Relaxed crystal structures

Li5MgSbSe2 (Imm2), relaxed in r2SCAN+rVV10:
{"group": "Imm2", "cell": {"a": 4.459, "b": 13.071, "c": 6.233}, "sites": [["Sb", "2a", 0, 0, 0], ["Se", "4d", 0, 0.333, -0.004], ["Mg", "2b", 0, 0.5, 0.757], ["Li", "2b", 0, 0.5, 0.2469], ["Li", "4d", 0, 0.1698, 0.7412], ["Li", "4d", 0, 0.1748, 0.2526]]}

K2AgSbS3 (P213), relaxed in r2SCAN+rVV10:
{"group": "P2_13", "cell": {"a": 9.171}, "sites": [["Sb", "4a", 0.2847, 0.2847, 0.2847], ["K", "4a", 0.0621, 0.0621, 0.0621], ["Ag", "4a", 0.4961, 0.4961, 0.4961], ["K", "4a", 0.8081, 0.8081, 0.8081], ["S", "12b", 0.0369, 0.2368, 0.3671]]}

KNa2SbSe3 (P213), relaxed in r2SCAN+rVV10:
{"group": "P2_13", "cell": {"a": 9.185}, "sites": [["Sb", "4a", 0.2833, 0.2833, 0.2833], ["Na", "4a", 0.064, 0.064, 0.064], ["Na", "4a", 0.5677, 0.5677, 0.5677], ["K", "4a", 0.8285, 0.8285, 0.8285], ["Se", "12b", 0.0141, 0.2527, 0.3507]]}
